Relaxed structures: P63/mmc Ti3AlC2(0001) on Fm-3m LuS(100)

5 cells of Ti3AlC2(0001) on 3 of LuS(100), with [1-100] along [001]; the film is strained by +4.5% and +0.5% in the plane and −1.3% along its normal. The learned potential PET-MAD placed the film on the substrate, for up to three pairs of terminations. DFT then relaxed up to 6 Å on each side of the interface, with the rest of the substrate held and the rest of the film rigid, and the same atoms of each slab alone.

The interface (10 Al, 20 C, 15 Lu, 15 S and 30 Ti atoms), relaxed in r2SCAN+rVV10:
90
Lattice="3.7756 3.7756 0 -7.5511 3.7756 0 0 0 43.2" pbc="T T F"
S -1.885 1.886 6.897
S -5.661 5.662 6.897
S -1.885 5.662 6.897
Lu -3.773 3.772 7.218
Lu 0.002 3.773 7.218
Lu -3.773 7.548 7.218
Lu -1.887 1.887 9.721
Lu 1.888 1.888 9.721
Lu -1.887 5.663 9.721
S 0 0.001 9.781
S -3.776 3.776 9.781
S 0 3.776 9.781
Lu 0 0 12.417
S -1.888 1.888 12.417
S 1.888 1.888 12.417
Lu -3.776 3.776 12.417
Lu 0 3.776 12.417
S -1.888 5.663 12.417
S -7.524 3.798 15.001
S -3.754 3.8 14.996
S -0.009 3.765 15.006
Lu 1.907 1.923 15.244
Lu -1.855 5.68 15.244
Lu -1.898 1.878 15.258
Lu -7.524 3.768 17.578
Lu -3.779 3.808 17.573
Lu 0.06 3.834 17.589
S 1.891 1.9 17.977
S -1.873 5.673 17.988
S -1.865 1.916 18.211
Ti -3.806 2.239 20.28
Ti 2.199 3.784 20.281
Ti -6.042 4.534 20.29
Ti -3.063 5.33 20.291
Ti -0.823 2.991 20.361
C -0.282 1.245 21.32
C -5.561 2.78 21.322
C -2.571 3.536 21.321
C -4.813 5.806 21.322
C 0.453 4.271 21.353
Ti -2.058 1.758 22.626
Ti 0.972 2.521 22.622
Ti -4.309 4.024 22.612
Ti -1.295 4.789 22.62
Ti -3.566 7.059 22.611
C -3.816 2.268 23.896
C -0.796 3.017 23.9
C 2.229 3.775 23.895
C -6.078 4.532 23.893
C -3.057 5.288 23.893
Ti -0.287 1.262 24.943
Ti -2.552 3.528 24.943
Ti 0.468 4.283 24.943
Ti -4.818 5.793 24.943
Ti -1.797 6.548 24.943
Al -2.043 1.771 27.207
Al 0.978 2.526 27.207
Al -4.308 4.036 27.207
Al -1.288 4.791 27.207
Al -3.553 7.057 27.207
Ti -0.286 1.263 29.473
Ti -2.552 3.528 29.473
Ti 0.469 4.283 29.473
Ti -4.817 5.793 29.473
Ti -1.797 6.548 29.473
C -3.813 2.266 30.521
C -0.793 3.021 30.521
C 2.227 3.776 30.521
C -6.079 4.531 30.521
C -3.058 5.286 30.521
Ti -2.053 1.764 31.795
Ti 0.967 2.519 31.795
Ti -4.319 4.029 31.795
Ti -1.298 4.784 31.795
Ti -3.563 7.049 31.795
C -0.288 1.261 33.068
C -2.553 3.526 33.068
C 0.467 4.282 33.068
C -4.818 5.792 33.068
C -1.798 6.547 33.068
Ti -3.815 2.266 34.123
Ti -0.794 3.021 34.123
Ti 2.226 3.776 34.123
Ti -6.08 4.531 34.123
Ti -3.06 5.286 34.123
Al -2.063 1.748 36.343
Al 0.958 2.503 36.343
Al -4.328 4.013 36.343
Al -1.307 4.768 36.343
Al -3.573 7.034 36.343

The strained slab of P63/mmc Ti3AlC2(0001) alone (10 Al, 20 C and 30 Ti atoms), relaxed in r2SCAN+rVV10:
60
Lattice="3.7756 3.7756 0 -7.5511 3.7756 0 0 0 30.24" pbc="T T F"
Ti -3.796 2.28 7.094
Ti -0.776 3.035 7.094
Ti 2.245 3.79 7.094
Ti -6.062 4.545 7.094
Ti -3.041 5.3 7.094
C -0.268 1.277 8.062
C -5.553 2.787 8.062
C -2.533 3.542 8.062
C 0.488 4.297 8.062
C -4.798 5.807 8.062
Ti -2.031 1.777 9.395
Ti 0.99 2.533 9.395
Ti -4.296 4.043 9.395
Ti -1.276 4.798 9.395
Ti -3.541 7.063 9.395
C -3.793 2.28 10.659
C -0.772 3.035 10.659
C 2.248 3.79 10.659
C -6.058 4.545 10.659
C -3.038 5.3 10.659
Ti -0.265 1.277 11.706
Ti -5.551 2.787 11.706
Ti -2.531 3.542 11.706
Ti 0.49 4.297 11.706
Ti -4.796 5.807 11.706
Al -2.021 1.785 13.971
Al 0.999 2.54 13.971
Al -4.287 4.05 13.971
Al -1.266 4.806 13.971
Al -3.532 7.071 13.971
Ti -0.265 1.277 16.237
Ti -5.551 2.787 16.237
Ti -2.53 3.542 16.237
Ti 0.49 4.297 16.237
Ti -4.795 5.807 16.237
C -3.792 2.28 17.285
C -0.771 3.035 17.285
C 2.249 3.79 17.285
C -6.057 4.545 17.285
C -3.037 5.3 17.285
Ti -2.032 1.778 18.558
Ti 0.989 2.533 18.558
Ti -4.297 4.043 18.558
Ti -1.277 4.798 18.558
Ti -3.542 7.064 18.558
C -0.266 1.275 19.831
C -5.552 2.785 19.831
C -2.531 3.541 19.831
C 0.489 4.296 19.831
C -4.797 5.806 19.831
Ti -3.793 2.28 20.887
Ti -0.773 3.035 20.887
Ti 2.248 3.79 20.887
Ti -6.059 4.545 20.887
Ti -3.038 5.3 20.887
Al -2.041 1.762 23.106
Al 0.98 2.517 23.106
Al -4.306 4.027 23.106
Al -1.286 4.782 23.106
Al -3.551 7.048 23.106

The interface (10 Al, 20 C, 15 Lu, 15 S and 30 Ti atoms), relaxed in r2SCAN+rVV10:
90
Lattice="3.7756 3.7756 0 -7.5511 3.7756 0 0 0 43.2" pbc="T T F"
S -1.885 1.886 6.638
S -5.661 5.662 6.638
S -1.885 5.662 6.638
Lu -3.773 3.772 6.959
Lu 0.002 3.773 6.959
Lu -3.773 7.548 6.959
S 0 0.001 9.522
Lu -1.887 1.887 9.461
Lu 1.888 1.888 9.461
S -3.776 3.776 9.522
S 0 3.776 9.522
Lu -1.887 5.663 9.461
Lu 0 0 12.157
S -1.888 1.888 12.157
S 1.888 1.888 12.157
Lu -3.776 3.776 12.157
Lu 0 3.776 12.157
S -1.888 5.663 12.157
Lu -1.886 1.875 14.844
S -7.541 3.774 14.886
S -3.762 3.776 14.887
S 0.002 3.763 14.888
Lu -5.655 5.662 14.85
Lu -1.873 5.662 14.851
S -1.927 1.821 17.424
S -5.624 5.642 17.422
S -1.85 5.692 17.419
Lu -0.062 3.666 17.908
Lu -7.522 3.773 18.122
Lu -3.709 3.816 18.099
Al 0.256 1.801 20.595
Al -5.385 3.283 20.613
Al -1.787 3.98 20.582
Al 1.07 4.531 20.603
Al -4.14 5.818 20.605
Ti -3.258 2.619 22.835
Ti -0.228 3.372 22.918
Ti 2.799 4.115 22.861
Ti -5.529 4.897 22.91
Ti -2.489 5.631 22.908
C -1.504 2.103 23.921
C 1.533 2.877 23.946
C -6.783 3.62 23.944
C -3.759 4.368 23.934
C -0.728 5.141 23.934
Ti 0.264 1.608 25.219
Ti -5.011 3.12 25.213
Ti -1.999 3.869 25.213
Ti 1.028 4.636 25.208
Ti -4.26 6.142 25.218
C -3.253 2.619 26.498
C -0.232 3.374 26.498
C 2.788 4.129 26.498
C -5.518 4.884 26.498
C -2.498 5.639 26.498
Ti -1.493 2.114 27.547
Ti 1.527 2.869 27.547
Ti -6.779 3.624 27.547
Ti -3.759 4.379 27.547
Ti -0.738 5.134 27.547
Al 0.266 1.606 29.813
Al -5.02 3.116 29.813
Al -2 3.871 29.813
Al 1.021 4.626 29.813
Al -4.265 6.136 29.813
Ti -1.493 2.113 32.078
Ti 1.528 2.868 32.078
Ti -6.779 3.623 32.078
Ti -3.758 4.378 32.078
Ti -0.738 5.134 32.078
C -3.252 2.62 33.123
C -0.231 3.376 33.123
C 2.789 4.131 33.123
C -5.517 4.886 33.123
C -2.497 5.641 33.123
Ti 0.273 1.615 34.378
Ti -5.013 3.126 34.378
Ti -1.992 3.881 34.378
Ti 1.028 4.636 34.378
Ti -4.258 6.146 34.378
C -1.491 2.116 35.708
C 1.53 2.871 35.708
C -6.777 3.626 35.708
C -3.756 4.381 35.708
C -0.736 5.136 35.708
Ti -3.244 2.628 36.65
Ti -0.224 3.383 36.65
Ti 2.797 4.138 36.65
Ti -5.51 4.894 36.65
Ti -2.489 5.649 36.65

The strained slab of P63/mmc Ti3AlC2(0001) alone (10 Al, 20 C and 30 Ti atoms), relaxed in r2SCAN+rVV10:
60
Lattice="3.7756 3.7756 0 -7.5511 3.7756 0 0 0 30.24" pbc="T T F"
Al 0.294 1.614 7.126
Al -4.992 3.124 7.126
Al -1.971 3.879 7.126
Al 1.049 4.635 7.126
Al -4.236 6.145 7.126
Ti -3.239 2.601 9.335
Ti -0.219 3.356 9.335
Ti 2.802 4.112 9.335
Ti -5.505 4.867 9.335
Ti -2.484 5.622 9.335
C -1.479 2.099 10.398
C 1.542 2.854 10.398
C -6.765 3.609 10.398
C -3.744 4.364 10.398
C -0.724 5.12 10.398
Ti 0.283 1.597 11.67
Ti -5.003 3.107 11.67
Ti -1.982 3.862 11.67
Ti 1.038 4.617 11.67
Ti -4.248 6.127 11.67
C -3.241 2.606 12.954
C -0.22 3.361 12.954
C 2.8 4.116 12.954
C -5.506 4.871 12.954
C -2.486 5.626 12.954
Ti -1.481 2.1 14.002
Ti 1.539 2.855 14.002
Ti -6.767 3.61 14.002
Ti -3.747 4.365 14.002
Ti -0.726 5.12 14.002
Al 0.278 1.592 16.269
Al -5.008 3.102 16.269
Al -1.988 3.857 16.269
Al 1.033 4.613 16.269
Al -4.253 6.123 16.269
Ti -1.481 2.1 18.534
Ti 1.539 2.855 18.534
Ti -6.767 3.61 18.534
Ti -3.746 4.365 18.534
Ti -0.726 5.12 18.534
C -3.24 2.607 19.578
C -0.219 3.362 19.578
C 2.801 4.117 19.578
C -5.505 4.872 19.578
C -2.485 5.628 19.578
Ti 0.285 1.602 20.833
Ti -5.001 3.112 20.833
Ti -1.981 3.867 20.833
Ti 1.04 4.622 20.833
Ti -4.246 6.133 20.833
C -1.479 2.102 22.163
C 1.542 2.857 22.163
C -6.765 3.612 22.163
C -3.744 4.368 22.163
C -0.724 5.123 22.163
Ti -3.232 2.615 23.106
Ti -0.212 3.37 23.106
Ti 2.809 4.125 23.106
Ti -5.498 4.88 23.106
Ti -2.477 5.635 23.106
